Relaxed structures: amorphous Lu0.6P0.4O1.9 on 4H-SiC

The learned potential PET-MAD made the insulator by melting and quenching. DFT then relaxed each cell, the stacks only partly.

A cell of the glass alone (Lu22O68P14), relaxed in r2SCAN:
104
Lattice="11.2964 0.19 -0.1444 0.19 10.5062 0.0935 -0.1444 0.0935 11.6443" pbc="T T T"
Lu 6.47 3.782 0.014
P 3.472 0.537 0.32
Lu 6.157 8.742 0.449
O 3.491 2.06 0.538
O 4.546 4.412 0.454
Lu 3.612 6.496 0.548
O 1.7 7.816 0.53
O 4.988 10.471 0.782
O 8.322 2.653 0.917
O 10.54 8.758 0.879
O 10.861 0.923 0.96
O 2.429 10.466 1.11
O 8.002 5.027 1.306
Lu 9.148 10.559 1.42
Lu 9.106 7.044 1.498
P 0.58 7.932 1.53
O 10.336 4.092 1.577
O 7.903 8.732 1.68
P 8.76 3.783 1.836
O 11.362 6.726 1.876
O 4.901 7.867 1.901
O 1.419 3.392 2.113
O 5.721 2.358 2.392
Lu 3.655 3.232 2.399
Lu 1.023 0.568 2.708
O 3.511 5.537 2.716
O 1.013 8.636 2.841
P 0.164 3.583 2.921
O 7.767 0.916 2.994
O 2.946 1.452 3.295
O 8.626 3.589 3.314
P 6.362 1.419 3.42
O 11.033 2.454 3.442
O 7.082 6.656 3.584
O 5.484 0.202 3.792
O 9.469 7.114 3.772
Lu 5.543 8.312 3.8
O 0.13 4.679 3.927
O 10.438 10.502 3.853
P 3.592 5.645 4.239
Lu 0.337 6.804 4.279
Lu 9.118 1.878 4.644
P 8.171 6.923 4.581
O 6.662 2.251 4.696
O 3.675 4.164 4.709
O 2.376 6.404 4.804
O 4.764 6.418 4.855
O 1.463 10.437 4.887
Lu 3.459 0.497 5.048
O 7.716 8.438 5.07
P 11.33 10.188 5.082
O 4.032 8.939 5.242
O 0.094 8.537 5.653
O 8.34 6.047 5.779
O 7.826 0.231 5.911
O 10.545 0.498 6.148
O 2.143 2.143 6.085
O 11.264 6.044 6.257
P 7.956 9.274 6.453
O 8.776 2.911 6.598
Lu 3.573 7.458 6.665
O 4.643 1.392 6.827
Lu 6.735 1.965 6.808
Lu 3.665 3.511 6.85
O 9.227 8.798 7.07
O 2.339 5.244 7.229
O 6.725 9.022 7.277
O 5.959 3.912 7.408
Lu 9.484 5.048 7.411
P 1.544 1.748 7.457
P 1.018 5.964 7.535
O 0.222 2.419 7.634
O 1.702 0.213 7.656
O 1.446 7.444 7.735
O 5.272 6.226 7.882
Lu 11.137 9.267 7.923
O 4.152 8.712 8.226
Lu 9.678 2.012 8.408
Lu 3.846 0.194 8.535
O 2.595 2.352 8.465
P 5.529 4.858 8.562
O 0.238 5.385 8.718
O 8.503 6.52 8.674
O 7.552 1.225 8.791
O 4.173 4.278 8.972
Lu 6.009 7.902 9.052
O 10.717 0.348 9.223
O 9.618 3.877 9.246
O 10.208 8.162 9.508
O 6.467 4.947 9.742
O 5.925 10.234 9.786
P 9.029 7.293 9.898
P 6.732 0.869 10.067
O 2.923 0.445 10.469
O 5.925 2.114 10.455
O 7.791 8.041 10.478
Lu 2.846 3.56 10.574
Lu 11.149 4.794 10.611
O 0.827 2.724 10.703
O 4.942 7.47 10.858
Lu 0.566 0.705 11.023
O 1.9 5.281 11.122
O 9.52 6.354 11.051
O 7.604 0.352 11.191

A cell of the glass alone (Lu22O68P14), relaxed in r2SCAN:
104
Lattice="11.4054 -0.1652 0.0796 -0.1652 11.4888 -0.0408 0.0796 -0.0408 10.9197" pbc="T T T"
O 0.455 6.756 0.031
P 7.984 7.256 0.133
O 10.236 10.497 0.215
P 10.656 5.689 0.302
O 9.429 6.701 0.49
O 6.3 10.967 0.474
O 10.512 1.956 0.691
Lu 1.928 8.208 0.714
Lu 4.573 0.86 0.816
P 6.659 3.608 0.816
Lu 3.697 4.813 0.76
O 5.777 4.822 0.954
O 1.957 3.335 1.284
O 8.126 3.787 1.315
O 3.401 10.03 1.261
O 7.187 7.168 1.434
O 6.12 2.369 1.553
O 10.792 4.851 1.556
P 10.393 10.139 1.659
O 0.141 9.382 1.876
P 10.031 1.433 2.027
O 3.083 6.468 1.953
O 8.585 1.094 2.187
Lu 7.052 9.176 2.164
O 10.964 0.132 2.373
O 9.172 9.705 2.446
O 3.223 1.54 2.579
P 2.572 2.934 2.646
P 3.964 10.069 2.675
O 5.002 11.262 2.778
O 3.679 3.987 2.905
O 1.831 8.122 3.027
O 4.835 8.84 2.957
O 10.392 2.357 3.218
P 2.557 6.82 3.339
Lu 7.969 2.997 3.52
O 1.509 2.952 3.749
Lu 11.067 4.595 3.673
O 6.825 4.714 3.74
O 2.908 10.407 3.723
O 10.132 6.504 3.803
O 1.541 5.824 3.905
O 7.146 8.255 4.077
Lu 11.222 8.336 4.192
Lu 0.439 0.982 4.374
O 3.694 6.826 4.39
Lu 8.062 6.307 4.489
Lu 4.282 0.564 4.734
Lu 4.863 4.758 4.707
O 0.202 10.513 4.798
O 9.232 4.23 4.853
O 5.375 2.541 4.953
Lu 5.342 8.223 5.161
O 7.722 1.792 5.327
O 2.35 0.968 5.465
O 1.329 8.137 5.64
O 5.995 6.242 5.814
O 9.738 8.205 5.877
O 4.233 10.134 5.882
P 6.431 2.106 6.046
O 0.427 4.36 6.007
O 3.214 4.492 6.037
Lu 1.959 10.1 5.958
Lu 1.685 6.13 6.224
O 10.991 1.584 6.264
Lu 2.03 2.852 6.521
O 5.771 0.826 6.613
Lu 9.921 4.365 6.817
O 8.543 6.295 6.949
O 6.547 3.197 7.109
P 9.761 7.347 7.113
O 10.936 6.355 7.225
O 5.968 8.492 7.28
Lu 5.292 10.411 7.746
P 10.725 1.493 7.775
Lu 6.47 6.598 7.872
O 2.776 6.673 7.989
O 1.833 10.854 7.992
O 9.626 2.568 8.126
O 10.324 0.12 8.228
O 3.296 2.421 8.16
O 0.596 2.205 8.38
O 9.579 8.171 8.373
O 4.794 5.317 8.769
Lu 5.173 2.969 8.854
O 7.162 10.481 8.984
P 3.371 5.916 9.141
O 3.862 10.048 9.21
Lu 9.29 10.014 9.354
P 2.419 10.564 9.375
O 5.81 0.862 9.587
O 2.542 4.705 9.658
O 7.504 6.508 9.843
Lu 2.139 2.458 9.947
O 10.361 4.735 10.038
P 7.034 0.062 10.123
O 1.569 9.525 10.089
O 8.338 0.826 10.236
O 6.99 3.324 10.2
O 2.686 0.381 10.295
Lu 9.168 2.902 10.337
O 3.555 6.794 10.392
O 4.153 2.741 10.754
O 8.224 8.732 10.85

A cell of the glass alone (Lu22O68P14), relaxed in r2SCAN:
104
Lattice="11.5078 0.0863 -0.072 0.0863 11.3617 0.1212 -0.072 0.1212 11.0141" pbc="T T T"
O 1.438 0.601 0.101
Lu 9.154 4.739 0.132
O 11.038 6.015 0.135
Lu 1.928 5.599 0.205
P 11.185 7.57 0.252
O 7.26 3.677 0.388
O 6.444 1.321 0.547
P 5.148 0.552 0.807
O 4.045 1.453 1.274
Lu 2.137 2.355 1.305
O 7.428 9.518 1.347
O 5.655 6.66 1.431
O 8.485 6.399 1.496
O 0.214 7.759 1.729
O 9.552 3.439 1.757
O 1.374 4.362 1.822
O 3.137 6.778 2.071
O 5.583 10.98 2.192
Lu 7.688 2.529 2.252
P 4.593 6.479 2.494
P 7.05 10.424 2.493
O 7.918 0.257 2.592
O 4.551 4.838 2.591
Lu 11.172 4.156 2.841
O 0.625 1.8 2.93
P 8.402 6.13 3.022
O 7.561 4.861 3.258
O 5.719 2.817 3.357
Lu 1.465 7.396 3.413
O 3.11 3.008 3.497
O 9.865 5.858 3.51
P 4.484 3.633 3.648
O 4.901 7.096 3.824
O 7.891 7.321 3.773
O 6.938 9.795 3.874
O 1.244 10.909 4.054
P 0.474 0.946 4.186
O 0.979 5.692 4.431
O 10.533 0.806 4.492
O 8.17 2.273 4.511
O 2.566 8.877 4.584
O 0.136 8.749 4.745
O 11.218 3.705 4.897
O 4.59 4.163 5.09
P 1.338 9.625 5.057
Lu 8.292 11.37 5.06
Lu 6.967 3.986 5.225
Lu 6.398 7.983 5.171
Lu 1.891 3.867 5.328
O 1.268 1.576 5.362
O 3.872 11.384 5.432
O 6.26 0.548 5.592
Lu 10.573 5.818 5.619
Lu 9.789 2.505 5.891
O 6.612 6.123 6.101
O 8.929 4.529 6.185
O 8.335 9.094 6.168
P 5.138 11.165 6.227
O 1.414 10.185 6.496
O 2.883 5.658 6.634
O 5.506 9.692 6.584
O 9.067 0.63 6.795
Lu 2.511 0.74 7.005
O 0.601 4.838 7.07
O 0.924 7.272 7.138
O 2.757 2.956 7.218
O 6.547 3.609 7.333
O 9.298 7.031 7.269
P 1.635 5.975 7.448
P 9.025 8.548 7.431
O 4.626 0.404 7.535
Lu 4.535 4.266 7.596
O 10.34 9.28 7.738
Lu 7.685 5.524 7.789
O 10.65 2.801 7.88
Lu 1.065 8.984 8.494
O 5.127 6.211 8.55
O 3.369 8.157 8.589
O 1.173 1.338 8.698
O 8.1 8.867 8.665
Lu 1.244 3.449 8.824
Lu 9.256 11.092 8.751
O 1.852 5.67 8.929
Lu 5.6 10.304 8.988
O 7.114 0.207 9.062
O 8.685 3.859 9.083
P 9.916 2.911 9.199
O 2.358 10.639 9.215
P 4.388 7.341 9.345
Lu 6.86 2.364 9.542
O 5.11 3.583 9.542
O 11.465 10.816 9.56
P 1.168 0.179 9.73
O 9.312 1.621 9.733
O 5.544 8.272 9.869
O 7.531 6.11 9.982
O 10.884 3.589 10.168
O 0.762 7.899 10.348
O 3.805 6.551 10.536
O 2.285 3.701 10.593
Lu 5.714 5.177 10.791
O 4.795 11.15 10.774
O 9.82 8.399 10.902
Lu 7.679 8.018 10.952

A cell of the glass alone (Lu22O68P14), relaxed in r2SCAN:
104
Lattice="11.1294 0.2268 0.074 0.2268 11.3254 0.0344 0.074 0.0344 11.4848" pbc="T T T"
Lu 2.665 9.241 0.33
O 7.508 0.772 0.356
O 7.46 7.128 0.544
O 4.839 5.88 0.579
O 5.09 0.802 0.798
O 0.537 3.53 0.796
Lu 5.896 8.469 0.758
P 4.333 4.494 1.018
O 0.729 9.749 0.979
P 6.393 0.35 1.403
Lu 7.313 5.142 1.471
Lu 8.965 1.703 1.719
O 5.505 3.746 1.668
O 6.696 10.21 1.762
O 2.509 1.245 1.882
O 9.945 8.53 1.873
O 4.024 9.077 2.057
O 9.851 11.003 2.131
O 8.632 3.698 2.222
O 3.27 4.628 2.166
P 10.859 9.908 2.171
Lu 1.101 4.503 2.58
O 6.805 1.149 2.662
O 8.875 6.379 2.67
O 0.276 6.503 2.758
P 10.028 7.319 2.935
O 5.944 8.13 3.253
P 2.639 1.502 3.366
O 0.383 9.431 3.432
O 6.633 5.288 3.533
P 4.662 8.949 3.489
O 4.08 1.907 3.761
O 1.684 2.693 3.759
O 9.318 1.714 3.914
Lu 4.992 3.982 3.886
O 4.89 10.341 4.134
O 2.124 0.381 4.278
Lu 8.464 3.846 4.347
O 9.641 7.904 4.315
O 3.7 8.218 4.425
O 10.751 4.564 4.459
Lu 7.477 6.992 4.58
Lu 5.894 0.846 4.699
O 6.513 2.941 4.999
O 1.764 5.431 4.987
P 9.139 1.062 5.322
O 7.818 0.363 5.498
Lu 10.864 9.244 5.519
O 10.563 11.418 5.549
Lu 0.603 1.768 5.561
P 0.428 4.962 5.577
O 4.463 4.811 5.721
O 8.065 5.332 5.834
Lu 3.476 6.648 5.955
O 7.455 8.693 6.023
Lu 3.21 10.376 6.017
O 1.692 8.713 6.12
O 9.463 2.294 6.195
O 5.759 6.955 6.26
O 10.847 6.29 6.432
O 4.556 0.81 6.562
O 0.563 3.79 6.617
Lu 6.33 4.487 6.8
O 5.061 9.311 6.779
O 1.632 0.66 6.879
P 6.25 8.323 6.872
O 10.39 9.139 7.693
O 5.736 2.655 7.829
P 4.931 1.397 7.957
O 3.203 6.892 8.066
Lu 10.18 5.038 8.238
Lu 1.559 8.337 8.212
O 2.999 9.928 8.216
O 8.119 4.104 8.416
O 6.505 8.219 8.368
O 9.341 11.404 8.401
O 5.772 0.278 8.678
P 10.165 10.199 8.79
Lu 1.824 0.392 8.933
O 3.706 1.604 8.87
O 6.098 5.413 9.012
O 0.31 6.463 9.039
Lu 4.949 9.591 9.162
O 0.446 10.292 9.212
P 7.514 4.998 9.521
O 8.566 6.185 9.484
O 10.899 3.948 9.918
Lu 4.112 6.155 9.893
Lu 7.746 11.252 9.931
O 9.354 9.578 9.979
O 1.404 1.96 10.508
P 0.939 6.538 10.471
O 1.503 7.995 10.495
O 6.571 9.737 10.622
O 2.122 5.619 10.67
O 4.319 8.146 10.697
O 3.299 10.909 10.703
O 7.454 4.389 10.892
Lu 9.146 7.662 10.929
P 0.183 2.804 11.003
O 3.912 3.771 11.275
Lu 3.426 1.594 11.402
O 10.188 2.064 11.432
O 10.925 6.611 11.538

A cell of the glass alone (Lu22O68P14), relaxed in r2SCAN:
104
Lattice="10.8057 0.1096 0.0798 0.1096 10.9578 -0.2115 0.0798 -0.2115 11.4199" pbc="T T T"
Lu 7.218 1.478 0.092
O 2.117 5.085 0.094
O 10.365 5.165 0.228
O 6.303 8.807 0.262
O 4.799 4.317 0.381
P 0.02 1.587 0.473
O 6.984 5.603 0.617
O 1.014 9.29 0.608
Lu 3.443 0.969 0.794
P 0.809 5.319 0.912
O 4.102 6.85 0.982
Lu 9.513 9.694 1.098
P 6.122 4.48 1.174
O 1.277 1.238 1.334
O 6.852 3.167 1.347
O 9.882 2.374 1.531
O 0.815 6.76 1.478
O 7.873 0.216 1.674
Lu 6.127 7.342 1.736
Lu 2.516 8.09 1.855
Lu 3.39 4.807 2.125
O 3.605 10.3 2.086
O 1.054 4.457 2.2
O 8.41 8.23 2.331
O 3.772 2.499 2.545
O 5.605 5.015 2.572
O 9.365 5.935 2.856
O 4.657 8.352 3.109
O 10.043 10.714 3.054
Lu 0.227 1.589 3.348
P 4.542 9.904 3.251
O 5.872 10.595 3.277
O 2.743 6.362 3.372
P 8.6 7.108 3.403
Lu 7.794 0.558 3.679
O 1.31 8.39 3.736
Lu 0.559 6.137 3.756
O 7.137 6.857 3.818
P 3.427 2.615 4.088
O 1.911 2.53 4.182
O 9.164 2.291 4.322
O 3.869 4.07 4.459
O 7.86 4.326 4.586
O 9.508 7.601 4.577
O 3.729 9.984 4.558
Lu 10.523 9.506 4.748
Lu 5.971 5.161 4.812
O 4.125 1.618 4.961
Lu 3.13 7.785 5.015
O 10.332 4.444 5.144
P 9.013 3.588 5.186
O 8.372 10.191 5.273
O 0.398 0.542 5.428
O 4.697 6.554 5.843
O 6.563 0.987 5.908
O 1.522 6.629 6.122
P 7.363 10.696 6.323
Lu 4.246 0.105 6.543
O 8.792 3.199 6.641
O 5.753 3.977 6.626
O 6.234 9.689 6.603
O 0.776 9.609 6.675
P 0.844 0.19 6.85
Lu 3.792 4.79 6.972
Lu 0.279 5.017 7.044
O 3.545 8.94 6.974
O 2.241 0.702 7.21
O 1.948 3.792 7.157
O 7.194 6.478 7.372
Lu 6.953 2.6 7.681
Lu 5.281 7.813 7.659
O 7.911 0.297 7.789
O 10.792 0.986 8.021
O 4.673 1.705 8.032
Lu 1.894 7.944 8.008
O 3.523 6.493 8.33
O 9.09 8.711 8.357
Lu 1.481 2.441 8.733
O 10.779 6.898 8.675
O 10.686 3.944 8.787
P 7.235 5.883 8.759
O 7.561 4.392 8.909
O 4.051 3.898 9.082
Lu 9.515 10.782 9.139
P 9.581 7.652 9.315
P 4.522 2.444 9.387
O 5.513 9.168 9.382
O 0.916 9.482 9.409
O 5.951 6.288 9.476
O 8.501 6.47 9.546
O 8.602 1.853 9.95
O 5.924 2.37 9.964
O 3.369 1.856 10.221
Lu 9.329 3.816 10.268
O 2.436 7.795 10.338
O 7.655 10.215 10.265
Lu 3.903 5.846 10.402
P 1.789 9.176 10.649
P 6.239 9.662 10.609
O 0.485 2.249 10.708
O 9.753 8.189 10.713
O 2.874 10.228 10.746
O 10.238 0.201 11.423
O 5.442 -0.027 11.453

A cell of the glass alone (Lu22O68P14), relaxed in r2SCAN:
104
Lattice="10.8616 -0.0063 0.2069 -0.0063 11.3044 0.3474 0.2069 0.3474 11.509" pbc="T T T"
Lu 8.01 7.352 0.628
O 5.396 10.474 0.634
O 9.318 1.734 0.696
O 1.548 9.001 0.834
O 1.17 1.321 0.861
O 7.191 5.019 0.906
O 6.743 2.604 0.966
Lu 3.282 4.675 0.959
O 10.304 4.263 1.317
O 5.861 7.647 1.294
O 0.895 6.296 1.531
Lu 10.482 9.679 1.581
Lu 5.82 0.735 1.779
P 6.635 3.915 1.824
O 3.856 6.432 2.143
O 5.129 4.018 2.158
O 8.346 8.982 2.225
P 10.55 5.48 2.255
O 9.257 6.293 2.431
O 3.711 0.851 2.494
Lu 2.229 7.987 2.479
Lu 0.603 2.625 2.595
O 2.475 3.546 2.558
P 5.145 7.26 2.564
O 7.533 3.817 3.028
O 0.103 8.455 3.173
O 4.405 8.402 3.33
O 0.121 4.842 3.385
O 2.389 9.992 3.446
O 6.842 10.652 3.385
O 6.126 6.56 3.5
P 8.178 9.875 3.471
O 9.386 10.844 3.48
O 1.551 0.94 3.778
O 5.855 1.637 3.82
P 2.795 11.403 3.835
Lu 4.137 2.929 3.85
Lu 8.111 6.81 4.373
O 10.211 2.517 4.728
O 1.744 7.643 4.748
P 0.261 8.208 4.702
O 8.107 9.002 4.712
Lu 7.401 2.886 4.968
O 3.676 11.167 5.121
O 5.429 3.891 5.336
O 10.205 7.031 5.316
Lu 3.415 8.91 5.326
Lu 10.13 0.372 5.364
O 8.412 4.933 5.39
O 7.982 0.744 5.54
O 2.611 3.313 5.497
O 0.118 9.503 5.476
Lu 10.424 4.48 5.625
Lu 6.018 11.252 5.559
O 4.472 6.969 6.137
O 5.545 9.143 6.119
O 6.971 6.992 6.32
Lu 4.031 4.82 6.604
O 1.326 1.381 6.708
P 5.698 7.736 6.741
P 1.951 2.75 6.799
O 5.7 0.857 7.075
O 7.886 3.056 7.112
O 0.894 3.827 7.179
O 2.659 8.982 7.293
Lu 7.555 5.066 7.401
O 9.768 0.298 7.492
Lu 7.805 1.118 7.809
O 3.104 2.836 7.853
O 9.423 5.857 7.966
O 2.949 5.681 8.202
O 5.489 4.869 8.256
O 5.64 7.781 8.251
Lu 0.466 0.374 8.627
P 2.425 9.533 8.671
O 2.796 11.025 8.73
Lu 4.461 1.078 8.797
O 0.939 9.525 9.126
O 0.444 6.602 9.221
Lu 1.675 4.548 9.412
P 9.958 5.898 9.391
Lu 4.133 6.757 9.47
O 5.392 2.784 9.705
P 5.825 4.213 9.662
O 7.344 4.368 9.695
O 3.142 8.672 9.728
O 8.804 1.849 9.835
O 1.146 2.092 9.844
O 10.313 4.428 9.816
O 6.438 11.405 9.844
O 8.953 6.363 10.444
O 5.097 5.1 10.688
O 3.293 1.124 10.752
O 2.578 6.167 10.855
Lu 1.183 7.917 10.873
O 7.416 9.372 10.928
P 9.162 1.107 11.112
P 2.117 2.007 11.079
O 2.591 3.507 11.145
P 6.741 10.683 11.163
O 10.201 11.322 11.22
Lu 8.826 4.003 11.334
O 7.834 0.362 11.637
O 10.152 8.482 11.808
